Relaxed structures: AgAlO2

In AgAlO2, one Ag atom in 7 was replaced by Y or Rh. All runs used one cell of 28 atoms, in which the atoms and the lattice relaxed.

Y substituting for Ag in AgAlO2 (R-3m), 1 in 7, relaxed in r2SCAN:
{"group": "R-3", "cell": {"a": 7.652, "c": 18.805}, "sites": [["Ag", "18f", 0.0427, 0.8098, 0.6667], ["Al", "3b", 0, 0, 0.5], ["Al", "18f", 0.0479, 0.8085, 0.168], ["O", "6c", 0, 0, 0.1154], ["O", "18f", 0.0473, 0.8095, 0.7826], ["O", "18f", 0.0475, 0.8098, 0.551], ["Y", "3a", 0, 0, 0]]}

Y substituting for Ag in AgAlO2 (R-3m), 1 in 7, relaxed in PBEsol:
{"group": "R-3", "cell": {"a": 7.655, "c": 18.692}, "sites": [["Ag", "18f", 0.0431, 0.81, 0.6666], ["Al", "3b", 0, 0, 0.5], ["Al", "18f", 0.0479, 0.8087, 0.1682], ["O", "6c", 0, 0, 0.1155], ["O", "18f", 0.0476, 0.8091, 0.7819], ["O", "18f", 0.0476, 0.8097, 0.5514], ["Y", "3a", 0, 0, 0]]}

Y substituting for Ag in AgAlO2 (R-3m), 1 in 7, relaxed in HSE06:
{"group": "R-3", "cell": {"a": 7.681, "c": 18.702}, "sites": [["Ag", "18f", 0.0445, 0.2342, 0.6668], ["Al", "3b", 0, 0, 0.5], ["Al", "18f", 0.048, 0.2397, 0.168], ["O", "6c", 0, 0, 0.1153], ["O", "18f", 0.047, 0.2372, 0.5511], ["O", "18f", 0.047, 0.2373, 0.7825], ["Y", "3a", 0, 0, 0]]}

Rh substituting for Ag in AgAlO2 (R-3m), 1 in 7, spin-polarized, relaxed in r2SCAN:
{"group": "R-3", "cell": {"a": 7.594, "c": 18.32}, "sites": [["Ag", "18f", 0.052, 0.2434, 0.6668], ["Al", "3b", 0, 0, 0.5], ["Al", "18f", 0.0475, 0.2376, 0.1659], ["O", "6c", 0, 0, 0.1133], ["O", "18f", 0.0473, 0.2371, 0.7815], ["O", "18f", 0.0474, 0.2379, 0.5521], ["Rh", "3a", 0, 0, 0]]}

Rh substituting for Ag in AgAlO2 (R-3m), 1 in 7, spin-polarized, relaxed in PBEsol:
{"group": "R-3", "cell": {"a": 7.598, "c": 18.217}, "sites": [["Ag", "18f", 0.053, 0.2436, 0.6669], ["Al", "3b", 0, 0, 0.5], ["Al", "18f", 0.0474, 0.2379, 0.1658], ["O", "6c", 0, 0, 0.1121], ["O", "18f", 0.047, 0.2363, 0.7813], ["O", "18f", 0.0474, 0.2378, 0.5525], ["Rh", "3a", 0, 0, 0]]}
